Relaxed structures: F-43m ZnSe(100) on I4/mcm SrS2(112)

6 cells of ZnSe(100) on 2 of SrS2(112), with [010] along [11-1]; the film is strained by +2.1% and +1.9% in the plane and −2.2% along its normal. The learned potential PET-MAD placed the film on the substrate, for up to three pairs of terminations. DFT then relaxed up to 6 Å on each side of the interface, with the rest of the substrate held and the rest of the film rigid, and the same atoms of each slab alone.

The interface (56 S, 42 Se, 28 Sr and 42 Zn atoms), relaxed in r2SCAN+rVV10:
168
Lattice="5.7617 0 0 0 17.2615 0 0 0 51.2" pbc="T T F"
S 4.644 6.473 6.777
S 4.644 15.104 6.777
S 3.701 1.102 7.5
S 3.706 3.219 7.5
S 3.701 9.733 7.5
S 3.706 11.85 7.5
Sr 0.785 4.351 7.594
Sr 0.781 8.599 7.595
Sr 0.785 12.982 7.594
Sr 0.781 17.229 7.595
S 3.04 6.478 8.141
S 3.04 15.109 8.141
S 1.259 2.158 9.672
S 1.259 10.789 9.672
Sr 3.385 0.006 10.357
Sr 3.382 4.313 10.355
S 0.512 5.419 10.38
S 0.517 7.526 10.379
Sr 3.385 8.637 10.357
Sr 3.382 12.944 10.355
S 0.512 14.05 10.38
S 0.517 16.156 10.379
S 5.45 2.159 11.086
S 5.45 10.79 11.086
S 3.808 6.473 12.534
S 3.808 15.104 12.534
Sr 0.14 0 13.23
S 3.021 1.106 13.23
S 3.021 3.209 13.23
Sr 0.14 4.315 13.23
Sr 0.14 8.631 13.23
S 3.021 9.737 13.23
S 3.021 11.84 13.23
Sr 0.14 12.946 13.23
S 2.234 6.473 13.927
S 2.234 15.104 13.927
S 0.576 2.158 15.393
S 0.576 10.788 15.393
Sr 2.67 0 16.09
Sr 2.67 4.315 16.09
S 5.551 5.422 16.09
S 5.551 7.524 16.09
Sr 2.67 8.631 16.09
Sr 2.67 12.946 16.09
S 5.551 14.053 16.09
S 5.551 16.155 16.09
S 4.763 2.158 16.786
S 4.763 10.788 16.786
S 3.106 6.473 18.252
S 3.106 15.104 18.252
Sr 5.199 0 18.949
S 2.319 1.106 18.949
S 2.319 3.209 18.949
Sr 5.199 4.315 18.949
Sr 5.199 8.631 18.949
S 2.319 9.737 18.949
S 2.319 11.84 18.949
Sr 5.199 12.946 18.949
S 1.531 6.473 19.645
S 1.531 15.104 19.645
S 5.649 2.151 21.102
S 5.606 10.802 21.175
Sr 1.985 17.258 21.738
Sr 1.997 4.296 21.783
S 4.89 5.419 21.808
S 4.901 7.538 21.819
Sr 2.005 8.632 21.804
Sr 1.961 12.952 21.793
S 4.853 16.175 21.813
S 4.832 14.064 21.852
S 4.082 2.152 22.513
S 4.06 10.838 22.622
S 2.559 6.407 23.812
S 2.327 15.15 23.906
S 1.603 1.089 24.471
S 1.579 3.175 24.586
S 1.415 9.693 24.582
S 1.546 11.8 24.614
Sr 4.441 0.038 24.684
Sr 4.509 4.19 24.774
Sr 4.477 13.088 24.772
Sr 4.392 8.656 24.909
S 0.81 6.476 24.961
S 0.699 15.244 25.237
Zn 1.385 -0.001 26.629
Zn 1.481 11.741 26.979
Zn 1.378 6.086 27.135
Se 5.621 1.644 27.521
Se 3.109 15.953 27.604
Se 3.007 4.529 27.689
Se 3.053 10.185 27.717
Se 5.606 13.183 27.787
Se 5.509 7.59 27.893
Zn 1.421 3.018 28.938
Zn 1.494 14.652 29.008
Zn 4.334 0.221 29.064
Zn 1.452 8.886 29.131
Zn 4.274 5.956 29.243
Zn 4.316 11.679 29.218
Se 2.854 1.648 30.414
Se 0.027 4.459 30.44
Se 0.035 16.048 30.435
Se 2.82 7.412 30.544
Se 2.857 13.191 30.473
Se 0.03 10.287 30.551
Zn 1.444 0.219 31.837
Zn 4.298 3.068 31.825
Zn 4.342 14.618 31.828
Zn 1.397 5.926 31.862
Zn 4.315 8.836 31.869
Zn 1.458 11.755 31.875
Se 5.757 1.65 33.223
Se 2.876 4.527 33.223
Se 5.757 7.404 33.223
Se 2.876 10.281 33.223
Se 5.757 13.158 33.223
Se 2.876 16.035 33.223
Zn 4.316 0.212 34.602
Zn 1.435 3.089 34.602
Zn 4.316 5.966 34.602
Zn 1.435 8.843 34.602
Zn 4.316 11.72 34.602
Zn 1.435 14.596 34.602
Se 2.876 1.65 35.982
Se 5.757 4.527 35.982
Se 2.876 7.404 35.982
Se 5.757 10.281 35.982
Se 2.876 13.158 35.982
Se 5.757 16.035 35.982
Zn 1.435 0.212 37.361
Zn 4.316 3.089 37.361
Zn 1.435 5.966 37.361
Zn 4.316 8.843 37.361
Zn 1.435 11.72 37.361
Zn 4.316 14.596 37.361
Se 5.757 1.65 38.741
Se 2.876 4.527 38.741
Se 5.757 7.404 38.741
Se 2.876 10.281 38.741
Se 5.757 13.158 38.741
Se 2.876 16.035 38.741
Zn 4.316 0.212 40.121
Zn 1.435 3.089 40.121
Zn 4.316 5.966 40.121
Zn 1.435 8.843 40.121
Zn 4.316 11.72 40.121
Zn 1.435 14.596 40.121
Se 2.865 1.655 41.502
Se 0 4.517 41.501
Se 2.865 7.409 41.502
Se 0 10.271 41.501
Se 2.865 13.163 41.502
Se 0 16.025 41.501
Zn 1.431 0.209 42.896
Zn 4.311 3.089 42.897
Zn 1.431 5.963 42.896
Zn 4.311 8.843 42.897
Zn 1.431 11.717 42.896
Zn 4.311 14.597 42.897
Se 5.608 1.505 44.324
Se 3.025 4.679 44.327
Se 5.608 7.259 44.324
Se 3.025 10.433 44.327
Se 5.608 13.013 44.324
Se 3.025 16.187 44.327
Zn 1.428 3.1 44.422
Zn 1.428 8.854 44.422
Zn 1.428 14.608 44.422

The strained slab of F-43m ZnSe(100) alone (42 Se and 42 Zn atoms), relaxed in r2SCAN+rVV10:
84
Lattice="5.7617 0 0 0 17.2615 0 0 0 30.24" pbc="T T F"
Zn 1.431 0.215 6.682
Zn 1.431 5.968 6.683
Zn 1.431 11.723 6.682
Se 5.607 1.803 6.779
Se 3.02 4.379 6.778
Se 5.607 7.555 6.782
Se 3.02 10.134 6.779
Se 5.607 13.31 6.78
Se 3.02 15.888 6.779
Zn 4.316 0.212 8.204
Zn 1.435 3.088 8.209
Zn 4.314 5.965 8.205
Zn 1.435 8.842 8.209
Zn 4.315 11.72 8.205
Zn 1.435 14.595 8.208
Se 2.866 1.639 9.607
Se 0.002 4.537 9.607
Se 2.865 7.393 9.608
Se 0.003 10.291 9.608
Se 2.865 13.147 9.608
Se 0.003 16.044 9.607
Zn 1.435 0.21 10.991
Zn 4.315 3.088 10.974
Zn 1.434 5.964 10.992
Zn 4.315 8.842 10.974
Zn 1.435 11.718 10.992
Zn 4.316 14.596 10.974
Se 5.753 1.647 12.359
Se 2.872 4.524 12.359
Se 5.753 7.401 12.359
Se 2.872 10.278 12.359
Se 5.753 13.155 12.359
Se 2.872 16.032 12.359
Zn 4.313 0.208 13.739
Zn 1.432 3.085 13.739
Zn 4.313 5.962 13.739
Zn 1.432 8.839 13.739
Zn 4.313 11.716 13.739
Zn 1.432 14.593 13.739
Se 2.872 1.647 15.118
Se 5.753 4.524 15.118
Se 2.872 7.401 15.118
Se 5.753 10.278 15.118
Se 2.872 13.155 15.118
Se 5.753 16.032 15.118
Zn 1.432 0.208 16.498
Zn 4.313 3.085 16.498
Zn 1.432 5.962 16.498
Zn 4.313 8.839 16.498
Zn 1.432 11.716 16.498
Zn 4.313 14.593 16.498
Se 5.753 1.647 17.878
Se 2.872 4.524 17.878
Se 5.753 7.401 17.878
Se 2.872 10.278 17.878
Se 5.753 13.155 17.878
Se 2.872 16.032 17.878
Zn 4.313 0.208 19.257
Zn 1.432 3.085 19.257
Zn 4.313 5.962 19.257
Zn 1.432 8.839 19.257
Zn 4.313 11.716 19.257
Zn 1.432 14.593 19.257
Se 2.862 1.652 20.639
Se 5.758 4.514 20.637
Se 2.862 7.405 20.639
Se 5.758 10.268 20.637
Se 2.862 13.159 20.639
Se 5.758 16.022 20.637
Zn 1.428 0.206 22.033
Zn 4.308 3.086 22.034
Zn 1.428 5.96 22.033
Zn 4.308 8.839 22.034
Zn 1.428 11.714 22.033
Zn 4.308 14.593 22.034
Se 5.605 1.501 23.461
Se 3.021 4.676 23.464
Se 5.605 7.255 23.461
Se 3.021 10.43 23.464
Se 5.605 13.009 23.461
Se 3.021 16.184 23.464
Zn 1.424 3.097 23.558
Zn 1.424 8.851 23.558
Zn 1.424 14.604 23.558

The interface (56 S, 42 Se, 28 Sr and 42 Zn atoms), relaxed in r2SCAN+rVV10:
168
Lattice="5.7617 0 0 0 17.2615 0 0 0 53.76" pbc="T T F"
S 4.644 6.473 6.984
S 4.644 15.104 6.984
S 3.701 1.102 7.708
S 3.706 3.219 7.707
S 3.701 9.733 7.708
S 3.706 11.85 7.707
Sr 0.785 4.351 7.801
Sr 0.781 8.599 7.803
Sr 0.785 12.982 7.801
Sr 0.781 17.229 7.803
S 3.04 6.478 8.349
S 3.04 15.109 8.349
S 1.259 2.158 9.88
S 1.259 10.789 9.88
Sr 3.385 0.006 10.564
Sr 3.382 4.313 10.563
S 0.512 5.419 10.587
S 0.517 7.526 10.587
Sr 3.385 8.637 10.564
Sr 3.382 12.944 10.563
S 0.512 14.05 10.587
S 0.517 16.156 10.587
S 5.45 2.159 11.293
S 5.45 10.79 11.293
S 3.808 6.473 12.741
S 3.808 15.104 12.741
Sr 0.14 0 13.438
S 3.021 1.106 13.438
S 3.021 3.209 13.438
Sr 0.14 4.315 13.438
Sr 0.14 8.631 13.438
S 3.021 9.737 13.438
S 3.021 11.84 13.438
Sr 0.14 12.946 13.438
S 2.234 6.473 14.134
S 2.234 15.104 14.134
S 0.576 2.158 15.601
S 0.576 10.788 15.601
Sr 2.67 0 16.297
Sr 2.67 4.315 16.297
S 5.551 5.422 16.297
S 5.551 7.524 16.297
Sr 2.67 8.631 16.297
Sr 2.67 12.946 16.297
S 5.551 14.053 16.297
S 5.551 16.155 16.297
S 4.763 2.158 16.994
S 4.763 10.788 16.994
S 3.106 6.473 18.46
S 3.106 15.104 18.46
Sr 5.199 0 19.157
S 2.319 1.106 19.157
S 2.319 3.209 19.157
Sr 5.199 4.315 19.157
Sr 5.199 8.631 19.157
S 2.319 9.737 19.157
S 2.319 11.84 19.157
Sr 5.199 12.946 19.157
S 1.531 6.473 19.853
S 1.531 15.104 19.853
S 5.636 2.136 21.319
S 5.633 10.777 21.298
S 4.843 16.12 21.92
Sr 1.939 12.887 22.012
S 4.799 14.017 22.05
Sr 1.995 17.26 21.959
Sr 1.948 4.336 22.056
S 4.833 5.396 22.058
S 4.832 7.512 22.077
Sr 1.96 8.646 22.064
S 4.045 2.095 22.707
S 4.078 10.794 22.728
S 2.413 6.515 24.208
S 2.391 15.166 24.379
S 1.585 1.142 24.746
Sr 4.717 17.118 24.665
S 1.595 9.8 24.843
S 1.591 11.911 24.782
S 1.493 3.223 24.909
Sr 4.478 12.924 24.889
Sr 4.418 4.169 24.959
Sr 4.508 8.705 25.031
S 0.728 6.412 25.461
S 1.143 15.311 26.101
Zn 2.004 0.076 26.953
Se 4.016 1.423 27.058
Se 4.583 11.083 27.212
Se 3.943 6.069 27.322
Zn 0.525 6.228 27.743
Zn 5.468 12.586 28.809
Zn 5.367 1.286 28.942
Zn 3.151 10.31 28.899
Zn 3.3 4.664 29.035
Se 1.426 17.247 29.639
Se 4.25 14.442 29.654
Se 4.413 8.567 29.905
Se 1.379 5.79 29.952
Se 1.464 11.529 30.053
Se 4.301 2.953 30.286
Zn 5.702 15.73 31.111
Zn 2.711 1.336 31.292
Zn 2.887 7.376 31.278
Zn 5.667 10.048 31.342
Zn 2.949 13.117 31.256
Zn 0.026 4.433 31.498
Se 1.411 14.459 32.635
Se 4.314 17.245 32.601
Se 1.436 2.884 32.715
Se 4.243 5.85 32.715
Se 1.405 8.672 32.707
Se 4.285 11.582 32.682
Zn 5.732 1.483 34.049
Zn 2.851 4.36 34.049
Zn 5.732 7.237 34.049
Zn 2.851 10.114 34.049
Zn 5.732 12.991 34.049
Zn 2.851 15.868 34.049
Se 1.411 0.045 35.429
Se 4.292 2.922 35.429
Se 1.411 5.798 35.429
Se 4.292 8.675 35.429
Se 1.411 11.552 35.429
Se 4.292 14.429 35.429
Zn 2.851 1.483 36.808
Zn 5.732 4.36 36.808
Zn 2.851 7.237 36.808
Zn 5.732 10.114 36.808
Zn 2.851 12.991 36.808
Zn 5.732 15.868 36.808
Se 4.292 0.045 38.188
Se 1.411 2.922 38.188
Se 4.292 5.798 38.188
Se 1.411 8.675 38.188
Se 4.292 11.552 38.188
Se 1.411 14.429 38.188
Zn 5.732 1.483 39.568
Zn 2.851 4.36 39.568
Zn 5.732 7.237 39.568
Zn 2.851 10.114 39.568
Zn 5.732 12.991 39.568
Zn 2.851 15.868 39.568
Se 1.411 0.045 40.947
Se 4.292 2.922 40.947
Se 1.411 5.798 40.947
Se 4.292 8.675 40.947
Se 1.411 11.552 40.947
Se 4.292 14.429 40.947
Zn 2.833 1.469 42.319
Zn 5.746 4.378 42.318
Zn 2.833 7.222 42.319
Zn 5.746 10.132 42.318
Zn 2.833 12.976 42.319
Zn 5.746 15.885 42.318
Se 4.292 0.047 43.718
Se 1.41 2.925 43.719
Se 4.292 5.8 43.718
Se 1.41 8.679 43.719
Se 4.292 11.554 43.718
Se 1.41 14.432 43.719
Zn 5.37 1.85 44.994
Zn 3.214 4.003 44.996
Zn 5.37 7.604 44.994
Zn 3.214 9.757 44.996
Zn 5.37 13.358 44.994
Zn 3.214 15.511 44.996
Se 4.28 2.913 46.705
Se 4.28 8.667 46.705
Se 4.28 14.421 46.705

The strained slab of F-43m ZnSe(100) alone (42 Se and 42 Zn atoms), relaxed in r2SCAN+rVV10:
84
Lattice="5.7617 0 0 0 17.2615 0 0 0 33.6" pbc="T T F"
Se 4.297 0.002 6.904
Se 4.297 5.756 6.905
Se 4.298 11.51 6.906
Zn 5.372 1.074 8.618
Zn 3.221 4.682 8.618
Zn 5.373 6.829 8.618
Zn 3.221 10.436 8.619
Zn 5.373 12.584 8.618
Zn 3.221 16.19 8.616
Se 1.415 -0.001 9.896
Se 4.293 2.874 9.895
Se 1.414 5.753 9.896
Se 4.293 8.628 9.895
Se 1.415 11.507 9.896
Se 4.293 14.383 9.894
Zn 2.833 1.457 11.294
Zn 5.756 4.289 11.291
Zn 2.833 7.211 11.294
Zn 5.757 10.043 11.29
Zn 2.834 12.965 11.294
Zn 5.757 15.797 11.291
Se 4.295 5.75 12.649
Se 4.295 11.503 12.649
Se 4.295 17.257 12.649
Se 1.412 2.874 12.682
Se 1.412 8.627 12.682
Se 1.413 14.381 12.682
Zn 5.734 1.435 14.04
Zn 2.853 4.311 14.04
Zn 5.734 7.188 14.04
Zn 2.853 10.065 14.04
Zn 5.734 12.942 14.04
Zn 2.853 15.819 14.04
Se 4.293 2.873 15.42
Se 1.413 5.75 15.42
Se 4.293 8.627 15.42
Se 1.413 11.504 15.42
Se 4.293 14.381 15.42
Se 1.413 17.258 15.42
Zn 2.853 1.435 16.799
Zn 5.734 4.311 16.799
Zn 2.853 7.188 16.799
Zn 5.734 10.065 16.799
Zn 2.853 12.942 16.799
Zn 5.734 15.819 16.799
Se 1.413 2.873 18.179
Se 4.293 5.75 18.179
Se 1.413 8.627 18.179
Se 4.293 11.504 18.179
Se 1.413 14.381 18.179
Se 4.293 17.258 18.179
Zn 5.734 1.435 19.558
Zn 2.853 4.311 19.558
Zn 5.734 7.188 19.558
Zn 2.853 10.065 19.558
Zn 5.734 12.942 19.558
Zn 2.853 15.819 19.558
Se 4.293 2.873 20.938
Se 1.413 5.75 20.938
Se 4.293 8.627 20.938
Se 1.413 11.504 20.938
Se 4.293 14.381 20.938
Se 1.413 17.258 20.938
Zn 2.835 1.42 22.31
Zn 5.748 4.329 22.309
Zn 2.835 7.174 22.31
Zn 5.748 10.083 22.309
Zn 2.835 12.928 22.31
Zn 5.748 15.837 22.309
Se 1.412 2.876 23.71
Se 4.294 5.752 23.709
Se 1.412 8.63 23.71
Se 4.294 11.506 23.709
Se 1.412 14.384 23.71
Se 4.294 17.259 23.709
Zn 5.372 1.802 24.985
Zn 3.216 3.955 24.987
Zn 5.372 7.556 24.985
Zn 3.216 9.708 24.987
Zn 5.372 13.309 24.985
Zn 3.216 15.462 24.987
Se 4.282 2.865 26.696
Se 4.282 8.618 26.696
Se 4.282 14.372 26.696
